Relaxed point defects in GeSiS4 (I-4)

Each is one defect in a periodic cell, named by the atoms that it adds and removes. Nearby atoms may have rearranged, and its site needn't be the most stable one. Unless it was free, the lattice is the bulk crystal's, which may come from another functional.

V in place of one Si atom (Ge8S32Si7V, charge +1), relaxed in r2SCAN:
48
Lattice="-11.2317 0 0 0 -11.2317 0 -5.6159 -5.6159 8.8534" pbc="T T T"
Ge -5.629 -5.607 0.002
S -9.979 -9.809 1.108
S -4.358 -9.781 1.145
S -6.883 -7.079 1.137
S -1.257 -7.046 1.113
S -4.371 -4.166 1.147
S -6.871 -1.463 1.132
S -9.978 -4.17 1.162
S -1.263 -1.447 1.16
V -11.224 -8.424 2.212
Si -5.617 -8.423 2.194
Si -11.231 -2.801 2.229
Si -5.619 -2.804 2.214
S -9.873 -12.77 3.274
S -4.261 -12.782 3.281
S -12.613 -9.673 3.305
S -6.97 -9.676 3.275
S -9.851 -7.161 3.321
S -4.249 -7.162 3.256
S -12.575 -4.062 3.291
S -6.963 -4.054 3.297
Ge -8.422 -14.028 4.426
Ge -2.821 -2.814 4.424
Ge -8.362 -8.432 4.483
Ge -2.873 -8.406 4.479
S -12.8 -12.589 5.572
S -7.177 -12.572 5.578
S -9.682 -9.871 5.567
S -4.097 -9.902 5.573
S -12.794 -6.993 5.585
S -7.137 -6.935 5.575
S -9.686 -4.264 5.557
S -4.068 -4.288 5.56
Si -14.042 -11.236 6.645
Si -8.44 -11.232 6.644
Si -14.035 -5.613 6.642
Si -8.43 -5.601 6.633
S -12.685 -15.592 7.708
S -7.055 -15.59 7.694
S -15.407 -12.481 7.712
S -9.774 -12.483 7.726
S -12.699 -9.97 7.707
S -7.102 -9.939 7.699
S -15.37 -6.901 7.709
S -9.751 -6.866 7.718
Ge -5.609 -11.165 8.801
Ge -5.638 -5.676 8.794
Ge -11.229 -5.621 8.851

V in place of one Si atom (Ge8S32Si7V, charge -1, atomic moments summing to 1.7 μB), relaxed in r2SCAN:
48
Lattice="-11.2317 0 0 0 -11.2317 0 -5.6159 -5.6159 8.8534" pbc="T T T"
S -9.883 -9.907 1.125
S -4.377 -9.77 1.129
S -6.872 -7.087 1.117
S -1.351 -6.941 1.143
S -10.002 -4.141 1.116
S -6.872 -1.46 1.138
S -1.238 -1.477 1.11
S -4.372 -4.168 1.151
V -11.227 -8.424 2.212
Si -5.62 -8.418 2.219
Si -11.232 -2.802 2.208
Si -5.618 -2.803 2.215
S -9.883 -12.783 3.294
S -4.257 -12.781 3.274
S -12.717 -9.771 3.284
S -6.947 -9.651 3.321
S -4.283 -7.18 3.304
S -9.751 -7.072 3.298
S -6.965 -4.053 3.293
S -12.566 -4.048 3.312
Ge -14.04 -14.034 4.435
Ge -8.431 -14.034 4.438
Ge -2.84 -8.498 4.421
Ge -8.399 -8.343 4.439
S -9.675 -9.858 5.518
S -12.795 -7.003 5.523
S -12.818 -12.575 5.601
S -7.183 -12.575 5.575
S -4.125 -9.877 5.644
S -9.656 -4.275 5.589
S -4.054 -4.284 5.554
S -7.114 -6.973 5.664
Si -8.436 -11.187 6.615
Si -14.034 -5.663 6.604
Si -14.088 -11.232 6.669
Si -8.382 -5.602 6.673
S -7.074 -9.915 7.628
S -15.395 -6.932 7.622
S -12.696 -15.619 7.675
S -9.765 -12.457 7.697
S -12.7 -9.979 7.709
S -9.758 -6.856 7.725
S -7.039 -15.596 7.754
S -15.421 -12.472 7.76
Ge -11.239 -11.231 8.843
Ge -16.77 -5.645 8.845
Ge -11.238 -5.611 8.842
Ge -5.7 -11.201 8.851

V in place of one Si atom (Ge8S32Si7V, charge -3, atomic moments summing to 1.7 μB), relaxed in r2SCAN:
48
Lattice="-11.2317 0 0 0 -11.2317 0 -5.6159 -5.6159 8.8534" pbc="T T T"
Ge -5.601 -0.129 0.041
Ge -0.114 -5.459 0.062
S -9.949 -9.893 0.937
S -6.798 -7.08 0.956
S -4.354 -9.788 1.067
S -1.364 -6.912 1.129
S -4.403 -4.189 1.184
S -9.98 -4.12 1.224
S -1.227 -1.488 1.151
S -6.898 -1.48 1.257
V -11.234 -8.446 2.109
Si -5.594 -8.408 2.109
Si -5.699 -2.888 2.344
Si -11.151 -2.704 2.323
S -6.953 -9.635 3.149
S -9.688 -7.12 3.067
S -4.235 -12.828 3.261
S -12.692 -9.764 3.275
S -4.291 -7.183 3.255
S -12.552 -4.006 3.329
S -9.834 -12.761 3.388
S -6.973 -4.021 3.49
Ge -8.382 -8.344 4.319
Ge -2.841 -8.495 4.393
Ge -14.041 -14.044 4.46
Ge -8.454 -13.997 4.995
S -6.887 -12.027 5.455
S -9.639 -9.75 5.502
S -12.783 -6.991 5.482
S -9.969 -4.845 5.487
S -4.15 -9.89 5.579
S -7.152 -7.055 5.636
S -4.043 -4.294 5.6
S -12.845 -12.58 5.652
Si -8.247 -10.992 6.563
Si -8.584 -5.8 6.627
Si -14.029 -5.701 6.618
Si -14.106 -11.192 6.67
S -9.651 -12.359 7.537
S -7.177 -15.705 7.625
S -15.43 -6.977 7.576
S -12.691 -15.727 7.748
S -12.672 -9.94 7.653
S -15.44 -12.362 7.817
S -7.166 -9.717 7.886
S -9.688 -7.063 7.988
Ge -11.146 -11.201 8.737
Ge -5.639 -5.681 8.755

V in place of one Si atom (Ge8S32Si7V, charge -2, atomic moments summing to 2.4 μB), loosely relaxed in r2SCAN:
48
Lattice="-11.2317 0 0 0 -11.2317 0 -5.6159 -5.6159 8.8534" pbc="T T T"
Ge -0.153 -5.563 0.014
Ge -11.084 -0.055 0.016
S -4.366 -9.759 1.118
S -6.881 -7.093 1.108
S -10.016 -4.138 1.116
S -6.871 -1.456 1.144
S -1.218 -1.494 1.111
S -9.78 -10.063 1.195
S -1.466 -6.801 1.183
S -4.366 -4.173 1.155
V -11.234 -8.415 2.028
Si -5.622 -8.42 2.218
Si -11.229 -2.809 2.224
Si -5.615 -2.805 2.209
S -9.883 -12.789 3.318
S -4.255 -12.786 3.274
S -12.673 -9.754 3.29
S -6.945 -9.65 3.309
S -4.288 -7.186 3.299
S -9.816 -7.088 3.309
S -12.563 -4.051 3.34
S -6.961 -4.049 3.292
Ge -2.815 -8.529 4.391
Ge -8.43 -8.309 4.4
Ge -14.035 -14.031 4.45
Ge -8.429 -14.039 4.452
S -9.687 -9.871 5.474
S -12.785 -6.988 5.482
S -12.838 -12.568 5.63
S -7.181 -12.567 5.568
S -9.624 -4.267 5.639
S -4.057 -4.281 5.56
S -4.129 -9.882 5.656
S -7.117 -6.961 5.673
Si -8.444 -11.159 6.587
Si -14.027 -5.685 6.582
Si -14.12 -11.233 6.697
Si -8.344 -5.601 6.712
S -7.071 -9.883 7.565
S -15.393 -6.961 7.567
S -12.685 -15.639 7.656
S -9.775 -12.431 7.675
S -12.723 -9.979 7.736
S -9.742 -6.858 7.747
S -7.005 -15.603 7.812
S -15.449 -12.468 7.795
Ge -11.231 -16.838 8.845
Ge -11.248 -11.233 8.845

V in place of one Si atom (Ge8S32Si7V, atomic moments summing to 0.9 μB), relaxed in r2SCAN:
48
Lattice="-11.2317 0 0 0 -11.2317 0 -5.6159 -5.6159 8.8534" pbc="T T T"
S -9.956 -9.806 1.062
S -4.364 -9.774 1.137
S -6.878 -7.083 1.126
S -1.286 -7.044 1.077
S -4.374 -4.168 1.148
S -6.87 -1.461 1.135
S -1.258 -1.463 1.143
S -9.987 -4.158 1.151
V -11.226 -8.42 2.211
Si -5.617 -8.419 2.205
Si -11.235 -2.802 2.222
Si -5.619 -2.805 2.215
S -9.881 -12.776 3.286
S -4.26 -12.784 3.279
S -6.958 -9.669 3.288
S -4.263 -7.165 3.27
S -12.573 -4.058 3.305
S -6.965 -4.052 3.296
S -12.605 -9.699 3.354
S -9.843 -7.137 3.352
Ge -8.426 -14.03 4.435
Ge -2.818 -14.043 4.435
Ge -2.851 -8.437 4.45
Ge -8.381 -8.401 4.458
S -12.803 -12.586 5.582
S -7.175 -12.58 5.585
S -9.671 -9.872 5.553
S -4.108 -9.887 5.595
S -12.799 -6.984 5.566
S -7.129 -6.964 5.615
S -9.674 -4.272 5.568
S -4.069 -4.28 5.567
Si -14.059 -11.227 6.642
Si -8.43 -11.214 6.639
Si -14.042 -5.632 6.635
Si -8.411 -5.608 6.644
S -12.691 -15.602 7.7
S -7.058 -15.596 7.712
S -15.402 -12.468 7.725
S -9.772 -12.472 7.713
S -12.695 -9.97 7.697
S -7.08 -9.931 7.672
S -15.389 -6.912 7.674
S -9.763 -6.866 7.712
Ge -11.245 -11.225 8.845
Ge -5.639 -11.186 8.827
Ge -5.605 -5.658 8.821
Ge -11.231 -5.616 8.846

B in place of one Si atom (BGe8S32Si7, charge +1), loosely relaxed in r2SCAN:
48
Lattice="-11.2317 0 0 0 -11.2317 0 -5.6159 -5.6159 8.8534" pbc="T T T"
Ge -5.668 -5.601 0.004
Ge -5.623 -11.188 0.146
S -9.871 -10.2 1.013
S -1.278 -1.595 1.022
S -0.969 -7.273 1.146
S -6.951 -7.059 1.118
S -9.925 -4.16 1.089
S -4.425 -4.151 1.151
S -6.916 -1.433 1.221
S -4.408 -9.706 1.309
Si -11.213 -2.861 2.168
Si -5.767 -8.383 2.296
B -10.993 -7.938 2.305
Si -5.663 -2.815 2.257
S -11.107 -9.763 2.602
S -12.587 -4.103 3.225
S -9.922 -12.82 3.28
S -4.256 -12.791 3.266
S -7.153 -9.637 3.298
S -9.862 -6.942 3.266
S -4.535 -7.035 3.438
S -6.981 -4.067 3.364
Ge -13.989 -2.789 4.369
Ge -8.472 -14.038 4.457
Ge -8.581 -8.366 4.462
Ge -3.604 -7.998 5.19
S -4.063 -10.116 5.299
S -12.735 -12.57 5.511
S -12.84 -7.048 5.463
S -7.234 -12.552 5.573
S -7.293 -6.958 5.624
S -9.763 -4.217 5.626
S -3.973 -4.246 5.563
S -9.758 -9.822 5.691
Si -14.018 -11.279 6.622
Si -13.876 -5.545 6.577
Si -8.466 -11.209 6.677
Si -8.522 -5.579 6.673
S -15.31 -6.976 7.41
S -7.082 -15.608 7.679
S -15.366 -12.523 7.675
S -12.734 -9.96 7.678
S -12.709 -15.563 7.823
S -9.797 -12.474 7.76
S -7.075 -10.006 7.75
S -9.838 -6.818 7.802
Ge -5.698 -5.792 8.668
Ge -16.808 -11.252 8.845

B in place of one Si atom (BGe8S32Si7, charge +3), loosely relaxed in r2SCAN:
48
Lattice="-11.2317 0 0 0 -11.2317 0 -5.6159 -5.6159 8.8534" pbc="T T T"
Ge -5.636 -5.647 0.012
Ge -5.589 -11.193 0.127
S -9.927 -4.133 1.044
S -1.358 -1.643 1.021
S -6.893 -7.106 1.15
S -4.387 -4.184 1.134
S -10.099 -10.168 1.206
S -6.874 -1.452 1.188
S -4.34 -9.748 1.299
S -1.083 -6.868 1.463
S -11.672 -9.254 1.991
Si -11.242 -2.867 2.151
Si -5.636 -2.846 2.224
Si -5.684 -8.426 2.298
B -10.987 -7.574 2.468
S -9.96 -12.781 3.233
S -4.23 -12.847 3.272
S -7.053 -9.688 3.327
S -9.656 -6.881 3.324
S -12.521 -4.157 3.275
S -6.998 -4.076 3.31
S -4.432 -7.101 3.466
Ge -8.451 -14.017 4.396
Ge -2.795 -2.877 4.397
Ge -8.436 -8.42 4.51
Ge -3.537 -8.1 5.202
S -4.072 -10.195 5.354
S -7.22 -12.519 5.497
S -12.759 -12.715 5.599
S -9.792 -9.826 5.579
S -12.812 -7.136 5.612
S -7.21 -6.943 5.647
S -3.998 -4.357 5.562
S -9.733 -4.179 5.606
Si -8.517 -11.237 6.588
Si -13.872 -5.57 6.64
Si -8.494 -5.551 6.64
Si -14.021 -11.377 6.662
S -15.258 -7.012 7.553
S -7.006 -15.615 7.663
S -15.46 -12.599 7.715
S -9.779 -12.508 7.724
S -12.75 -10.047 7.704
S -7.161 -9.974 7.704
S -9.804 -6.8 7.752
S -12.707 -15.559 7.854
Ge -5.754 -5.935 8.611
Ge -5.559 -11.119 8.693

B in place of one Si atom (BGe8S32Si7, atomic moments summing to 0.6 μB), loosely relaxed in r2SCAN:
48
Lattice="-11.2317 0 0 0 -11.2317 0 -5.6159 -5.6159 8.8534" pbc="T T T"
Ge -5.623 -11.227 0.022
Ge -0.03 -11.153 0.032
Ge -11.238 -5.7 0.031
Ge -5.63 -5.612 0.025
S -6.879 -1.464 1.147
S -1.266 -1.443 1.145
S -4.363 -9.775 1.177
S -10.089 -9.652 1.159
S -1.178 -7.209 1.157
S -6.889 -7.079 1.171
S -9.999 -4.206 1.167
S -4.372 -4.16 1.16
B -11.241 -8.422 2.064
Si -5.623 -8.42 2.239
Si -11.246 -2.809 2.202
Si -5.623 -2.803 2.227
S -9.877 -12.789 3.254
S -4.274 -12.776 3.29
S -6.981 -9.688 3.288
S -12.304 -9.472 3.313
S -10.14 -7.355 3.269
S -4.25 -7.154 3.275
S -12.596 -4.054 3.28
S -6.962 -4.062 3.3
Ge -2.811 -14.027 4.428
Ge -8.505 -8.485 4.399
Ge -13.979 -8.362 4.405
Ge -8.45 -2.819 4.419
S -3.993 -9.876 5.491
S -7.259 -6.991 5.502
S -9.72 -4.294 5.526
S -12.769 -12.577 5.553
S -7.194 -12.62 5.588
S -9.702 -9.944 5.597
S -12.791 -6.915 5.621
S -4.068 -4.247 5.582
Si -14.018 -11.222 6.627
Si -8.465 -5.626 6.618
Si -8.425 -11.266 6.678
Si -14.06 -5.573 6.69
S -7.11 -15.594 7.659
S -15.358 -12.485 7.686
S -12.68 -9.97 7.715
S -7.057 -10.03 7.735
S -9.79 -6.87 7.727
S -12.686 -15.561 7.75
S -9.779 -12.504 7.766
S -15.408 -6.815 7.767

B in place of one Si atom (BGe8S32Si7, charge +2, atomic moments summing to 0.7 μB), loosely relaxed in r2SCAN:
48
Lattice="-11.2317 0 0 0 -11.2317 0 -5.6159 -5.6159 8.8534" pbc="T T T"
Ge -5.598 -11.19 0.142
S -9.941 -10.09 1.013
S -6.932 -7.069 1.11
S -4.41 -4.161 1.139
S -9.953 -4.148 1.069
S -1.3 -1.58 1.074
S -6.893 -1.435 1.207
S -4.373 -9.71 1.298
S -1.037 -7.153 1.26
Si -11.228 -2.874 2.191
Si -5.647 -2.824 2.244
Si -5.731 -8.384 2.275
B -10.993 -7.809 2.345
S -11.255 -9.672 2.479
S -9.921 -12.816 3.263
S -4.252 -12.804 3.275
S -7.112 -9.638 3.296
S -9.777 -6.907 3.256
S -12.583 -4.113 3.263
S -6.982 -4.07 3.341
S -4.503 -7.041 3.438
Ge -8.451 -14.032 4.437
Ge -14.008 -2.806 4.394
Ge -8.504 -8.349 4.465
Ge -3.578 -8.029 5.171
S -4.084 -10.129 5.315
S -7.226 -12.534 5.544
S -12.828 -7.078 5.507
S -12.758 -12.601 5.559
S -9.784 -9.805 5.588
S -7.24 -6.95 5.645
S -3.987 -4.28 5.577
S -9.729 -4.211 5.633
Si -14.042 -11.296 6.644
Si -8.497 -11.21 6.62
Si -13.867 -5.549 6.593
Si -8.484 -5.564 6.681
S -15.265 -6.996 7.475
S -7.012 -15.614 7.697
S -15.43 -12.531 7.686
S -9.817 -12.468 7.71
S -12.761 -9.972 7.694
S -7.122 -9.985 7.723
S -12.698 -15.563 7.832
S -9.797 -6.809 7.801
Ge -5.699 -5.888 8.649
Ge -11.283 -11.214 8.847
Ge -5.616 -11.215 8.819

B in place of one Si atom (BGe16S64Si15, charge -1), relaxed in r2SCAN:
96
Lattice="0 -11.2317 -8.8534 -11.2317 0 -8.8534 11.2317 0 -8.8534" pbc="T T T"
S -1.21 -9.569 -23.372
Ge -2.69 -8.418 -22.217
Ge 2.688 -8.43 -22.218
S -3.982 -9.852 -21.05
S 1.529 -9.923 -20.998
S -1.532 -6.924 -20.998
Si -2.781 -11.209 -19.949
Si 2.78 -5.639 -19.95
S -7.071 -9.95 -18.851
S 4.16 -9.981 -18.851
S -4.162 -6.867 -18.852
S -1.438 -9.976 -18.845
S 1.436 -6.871 -18.846
S -1.481 -4.36 -18.827
Ge -5.613 -11.215 -17.724
Ge 5.615 -11.23 -17.698
Ge -5.616 -5.617 -17.698
Ge -0.009 -5.608 -17.703
S -4.372 -9.76 -16.568
S 1.255 -9.774 -16.559
S 6.878 -9.781 -16.558
S -6.88 -7.065 -16.557
S -1.257 -7.073 -16.557
S 4.371 -7.087 -16.566
S 1.244 -4.148 -16.568
S -1.254 -1.437 -16.563
S -10.086 -9.633 -16.469
S -4.369 -4.157 -16.546
Si -5.641 -8.43 -15.485
Si -0.001 -8.424 -15.493
Si 5.64 -8.418 -15.484
Si -5.618 -2.807 -15.468
Si -0.007 -2.783 -15.502
S -10.022 -7.276 -14.518
S -6.988 -9.677 -14.423
S -1.351 -9.679 -14.428
S 4.276 -9.669 -14.419
S -4.277 -7.179 -14.42
S 1.35 -7.169 -14.427
S 6.986 -7.171 -14.421
S -6.969 -4.054 -14.392
S -1.338 -4.052 -14.42
S 4.265 -4.056 -14.442
S -4.266 -1.561 -14.391
S 1.356 -1.545 -14.428
Ge -2.817 -8.432 -13.283
Ge 2.816 -8.416 -13.282
Ge -2.791 -2.811 -13.262
Ge 2.805 -2.809 -13.288
S -4.066 -9.903 -12.158
S -7.251 -6.994 -12.2
S 4.064 -6.944 -12.158
S 1.551 -9.86 -12.139
S -1.553 -6.986 -12.142
S -9.707 -4.262 -12.133
S -4.027 -4.277 -12.109
S 1.555 -4.263 -12.134
S 7.165 -4.258 -12.141
S -1.527 -1.353 -12.135
S 4.064 -1.357 -12.143
S -7.207 -1.339 -12.11
Si 2.808 -5.615 -11.057
Si 8.422 -5.616 -11.075
Si 2.808 -0.001 -11.076
Si 8.422 -0.001 -11.057
Si 2.784 -11.204 -11.036
Si -2.786 -5.643 -11.037
S -1.501 -9.954 -9.988
S -4.162 -6.898 -9.999
S 1.499 -6.893 -9.988
S -7.086 -4.399 -10.023
S 4.163 -4.359 -9.99
S 1.479 -1.257 -9.975
S 7.065 -1.257 -9.992
S -4.148 -1.218 -10.023
S -1.43 -4.442 -9.934
S -9.804 -1.173 -9.934
Ge -5.619 -5.634 -8.871
Ge -0.007 -11.113 -8.767
Ge 0.005 -5.734 -8.768
Ge 0.007 -0.009 -8.849
S -4.37 -4.16 -7.741
S 1.251 -4.178 -7.71
S -6.864 -1.456 -7.74
S -1.247 -1.467 -7.712
S 4.366 -1.457 -7.691
S -1.149 -7.213 -7.614
Si -5.616 -2.808 -6.665
B -0.002 -8.423 -6.639
Si 0.004 -2.832 -6.648
S -1.359 -4.071 -5.575
S -4.267 -1.56 -5.587
S 1.334 -1.564 -5.564
Ge -2.807 -2.808 -4.433
Ge 2.789 -2.805 -4.407
S -1.557 -1.352 -3.282

Sb in place of one Si atom (Ge8S32SbSi7, charge -1), relaxed in r2SCAN:
48
Lattice="-11.2317 0 0 0 -11.2317 0 -5.6159 -5.6159 8.8534" pbc="T T T"
Ge -11.134 -11.207 0.116
Ge -0.085 -5.653 0.095
S -4.389 -9.762 0.98
S -6.833 -7.123 0.955
S -4.363 -4.184 1.093
S -6.867 -1.466 1.09
S -1.373 -7.052 1.19
S -10.004 -4.185 1.181
S -1.21 -1.49 1.152
S -9.901 -9.848 1.298
Si -5.611 -8.43 2.109
Si -5.614 -2.821 2.16
Si -11.22 -2.821 2.264
Sb -11.266 -8.402 2.819
S -4.253 -12.811 3.23
S -13.229 -10.085 3.181
S -9.219 -6.769 3.194
S -9.872 -12.803 3.345
S -6.879 -9.638 3.292
S -4.335 -7.213 3.274
S -6.959 -4.059 3.252
S -12.562 -4.068 3.353
Ge -3.052 -8.667 4.418
Ge -8.18 -8.193 4.432
Ge -2.858 -2.845 4.437
Ge -8.363 -14.022 4.453
S -7.106 -12.506 5.512
S -9.545 -9.703 5.485
S -12.895 -7.174 5.456
S -4.101 -4.374 5.5
S -12.905 -12.632 5.654
S -9.546 -4.239 5.67
S -4.287 -9.92 5.799
S -6.933 -6.953 5.82
Si -14.053 -5.733 6.549
Si -8.377 -11.134 6.556
Si -14.166 -11.275 6.718
Si -8.278 -5.59 6.73
S -12.675 -15.68 7.532
S -9.774 -12.412 7.526
S -12.742 -9.994 7.675
S -9.706 -6.867 7.69
S -7.068 -9.955 7.755
S -15.326 -6.893 7.77
S -7.001 -15.557 7.865
S -15.433 -12.537 7.863
Ge -11.22 -11.227 8.746
Ge -11.235 -5.641 8.758

Sb in place of one Si atom (Ge16S64SbSi15, charge +1), relaxed in r2SCAN:
96
Lattice="0 -11.2317 -8.8534 -11.2317 0 -8.8534 11.2317 0 -8.8534" pbc="T T T"
S -1.505 -9.803 -23.15
Ge -2.931 -8.433 -22.036
S 1.579 -9.843 -20.984
S -1.581 -7.007 -20.985
S -4.147 -9.932 -20.938
Si -2.805 -5.61 -19.915
S -4.15 -6.868 -18.85
S 1.482 -6.862 -18.851
S -1.43 -4.371 -18.87
S -7.078 -10.007 -18.837
S -1.482 -9.986 -18.85
S 4.151 -9.98 -18.85
Ge -0.009 -11.219 -17.703
Ge 0.009 -5.628 -17.705
Ge 5.618 -5.596 -17.685
S -9.856 -9.926 -16.692
S -4.353 -9.786 -16.563
S 1.253 -9.768 -16.571
S 6.857 -9.761 -16.578
S -6.859 -7.085 -16.576
S -1.254 -7.077 -16.57
S 4.353 -7.062 -16.567
S -4.358 -4.157 -16.591
S 1.26 -4.17 -16.558
S -1.242 -1.48 -16.574
Si -5.593 -8.419 -15.502
Si -0.001 -8.423 -15.493
Si 5.589 -8.428 -15.503
Sb 11.228 -8.423 -15.493
Si 0.005 -2.833 -15.483
Si 5.616 -2.808 -15.461
S -6.963 -4.069 -14.457
S -4.267 -1.549 -14.458
S -6.946 -9.668 -14.412
S -1.346 -9.678 -14.417
S 4.251 -9.685 -14.431
S -4.255 -7.164 -14.428
S 1.345 -7.169 -14.416
S 6.942 -7.181 -14.412
S -1.361 -4.072 -14.421
S 4.268 -4.067 -14.396
S 1.338 -1.565 -14.409
S -9.731 -7.05 -14.291
Ge -2.796 -8.415 -13.283
Ge 2.795 -8.433 -13.284
Ge -2.828 -2.806 -13.303
Ge 2.808 -2.808 -13.269
Ge 8.425 -2.808 -13.269
Ge -8.302 -8.416 -13.179
S -9.646 -4.272 -12.152
S -4.094 -4.259 -12.172
S -7.136 -1.357 -12.173
S -4.052 -9.854 -12.118
S 1.563 -9.905 -12.136
S 4.052 -6.994 -12.119
S -7.085 -6.916 -12.083
S -1.563 -6.942 -12.137
S 1.558 -4.273 -12.137
S 7.17 -4.272 -12.137
S -1.584 -1.344 -12.149
S 4.06 -1.343 -12.137
Si -2.813 -11.228 -11.071
Si -2.833 -5.588 -11.096
Si 2.814 -5.62 -11.071
Si -8.396 -0.026 -11.096
Si 2.804 -0.006 -11.06
Si -8.397 -5.59 -11.036
Si -2.835 -0.026 -11.036
S -1.505 -4.276 -10.05
S -1.417 -10.002 -10.002
S -4.15 -6.841 -9.983
S 1.419 -6.846 -10.002
S 4.153 -4.363 -9.996
S -7.067 -4.328 -9.961
S -9.722 -1.339 -10.047
S -4.164 -1.288 -9.959
S 7.082 -1.255 -9.996
S 1.43 -1.246 -10.014
Ge -0.008 -5.495 -8.953
Ge -11.223 -0.122 -8.953
Ge 5.616 -5.617 -8.865
Ge 5.617 -0.001 -8.866
Ge -5.617 -0.02 -8.829
S -1.378 -6.921 -7.84
S -4.357 -4.156 -7.677
S 1.243 -4.137 -7.721
S -6.875 -1.46 -7.677
S 4.36 -1.461 -7.739
S -1.258 -1.445 -7.703
Si 5.616 -2.809 -6.672
Si -0.004 -2.784 -6.629
S -1.337 -4.051 -5.557
S 1.363 -1.544 -5.569
S -4.267 -1.55 -5.542
Ge 2.829 -2.81 -4.451
S -1.556 -1.342 -3.284

Sb in place of one Si atom (Ge16S64SbSi15, atomic moments summing to 0.7 μB), relaxed in r2SCAN:
96
Lattice="0 -11.2317 -8.8534 -11.2317 0 -8.8534 11.2317 0 -8.8534" pbc="T T T"
Sb -0.002 -8.421 -24.047
S -1.841 -9.971 -23.308
S 1.607 -9.744 -21.078
S -1.606 -7.104 -21.081
S -4.239 -9.93 -20.829
Si 2.772 -11.178 -19.988
Si -2.771 -5.673 -19.988
S -1.519 -10.001 -18.864
S 4.123 -9.959 -18.886
S -4.122 -6.892 -18.886
S 1.52 -6.848 -18.865
S -1.412 -4.412 -18.941
S -7.104 -10.012 -18.813
Ge 5.581 -11.226 -17.76
Ge -0.026 -11.221 -17.74
Ge 0.028 -5.63 -17.739
S -9.893 -9.869 -16.63
S -4.332 -9.799 -16.59
S 1.242 -9.77 -16.609
S 6.807 -9.751 -16.626
S -6.807 -7.098 -16.623
S -1.243 -7.079 -16.607
S 4.333 -7.048 -16.59
S 1.249 -4.166 -16.569
S -4.346 -4.148 -16.62
S -1.25 -1.485 -16.604
Si -5.547 -8.418 -15.519
Si -0.001 -8.425 -15.518
Si 5.547 -8.431 -15.521
Si -0.014 -2.824 -15.501
Si 5.619 -2.809 -15.444
S 4.202 -9.703 -14.472
S -4.204 -7.145 -14.468
S -9.388 -6.877 -14.452
S -6.955 -4.064 -14.469
S -4.272 -1.553 -14.472
S -1.34 -9.673 -14.43
S -6.854 -9.639 -14.372
S 1.338 -7.177 -14.429
S 6.853 -7.211 -14.372
S -1.368 -4.071 -14.43
S 4.267 -4.07 -14.386
S 1.322 -1.568 -14.417
Ge -2.785 -8.405 -13.288
Ge 2.785 -8.443 -13.288
Ge -2.842 -2.816 -13.306
Ge 2.789 -2.815 -13.278
Ge 8.223 -8.56 -13.233
Ge -8.222 -8.29 -13.231
S -4.091 -4.285 -12.177
S 7.206 -4.295 -12.167
S -7.138 -1.329 -12.176
S 4.028 -1.322 -12.168
S -4.037 -9.854 -12.134
S 1.549 -9.902 -12.131
S 4.041 -6.995 -12.139
S -1.548 -6.946 -12.134
S 1.545 -4.28 -12.136
S -9.606 -4.245 -12.117
S -1.624 -1.37 -12.12
S -6.992 -6.919 -11.974
Si -2.794 -11.214 -11.066
Si -2.81 -5.587 -11.081
Si 2.797 -5.637 -11.07
Si -8.419 -0.028 -11.079
Si -8.338 -5.567 -11.026
Si -2.891 -0.049 -11.028
S -1.454 -4.301 -10.058
S -9.773 -1.314 -10.053
S 1.414 -1.208 -10.088
S -1.434 -9.984 -9.981
S 1.435 -6.864 -9.984
S -4.126 -6.835 -9.963
S 4.167 -4.382 -10.025
S 7.067 -1.238 -10.025
S -7.037 -4.294 -9.925
S -4.191 -1.322 -9.925
Ge -0.027 -5.569 -8.89
Ge 5.653 -5.624 -8.905
Ge -11.202 -0.045 -8.887
Ge -5.593 -5.59 -8.818
Ge -5.636 -0.027 -8.818
S -1.34 -6.974 -7.781
S 1.254 -4.132 -7.751
S 4.348 -1.47 -7.767
S -1.246 -1.452 -7.714
S -4.344 -4.16 -7.64
S -6.882 -1.457 -7.639
Si 5.617 -2.809 -6.696
Si 0.017 -2.794 -6.647
S -1.318 -4.05 -5.562
S 1.371 -1.546 -5.576
S -4.262 -1.548 -5.532
Ge 2.846 -2.8 -4.451
Ge -2.784 -2.803 -4.422
S -1.541 -1.336 -3.281

Sn in place of one Ge atom (Ge7S32Si8Sn, charge +2), loosely relaxed in r2SCAN:
48
Lattice="-11.2317 0 0 0 -11.2317 0 -5.6159 -5.6159 8.8534" pbc="T T T"
Ge -5.603 -11.227 0.076
Ge -11.247 -5.612 0.099
Ge -5.617 -5.613 0.144
S -10.495 -10.486 1.142
S -1.262 -7.208 1.134
S -0.758 -0.773 1.118
S -4.317 -9.798 1.198
S -10.004 -4.052 1.167
S -6.9 -1.442 1.173
S -6.847 -7.118 1.257
S -4.384 -4.135 1.278
Si -11.361 -8.632 2.228
Si -11.128 -2.594 2.232
Si -5.561 -8.459 2.297
Si -5.669 -2.773 2.292
S -9.748 -7.48 2.968
S -12.728 -3.746 3.006
S -4.415 -12.685 3.424
S -9.824 -12.637 3.374
S -12.633 -9.821 3.399
S -6.824 -9.766 3.431
S -4.208 -7.202 3.365
S -7.021 -4.022 3.365
Ge -2.851 -13.874 4.427
Ge -8.397 -8.565 4.417
Ge -8.472 -13.991 4.493
Ge -14.001 -8.461 4.514
S -12.496 -7.013 5.372
S -7.328 -6.797 5.445
S -9.946 -4.192 5.398
S -3.903 -4.444 5.472
S -12.778 -12.645 5.711
S -7.224 -12.542 5.65
S -4.022 -9.935 5.659
S -9.701 -9.833 5.682
Si -13.704 -5.706 6.49
Si -8.718 -5.523 6.485
Si -14.011 -11.248 6.772
Si -8.461 -11.206 6.754
S -7.396 -15.369 7.451
S -15.026 -7.097 7.451
Sn -5.562 -5.567 7.538
S -12.656 -15.602 7.74
S -9.786 -6.849 7.734
S -9.787 -12.468 7.824
S -12.663 -9.982 7.815
S -7.089 -9.961 7.829
S -15.367 -12.489 7.864
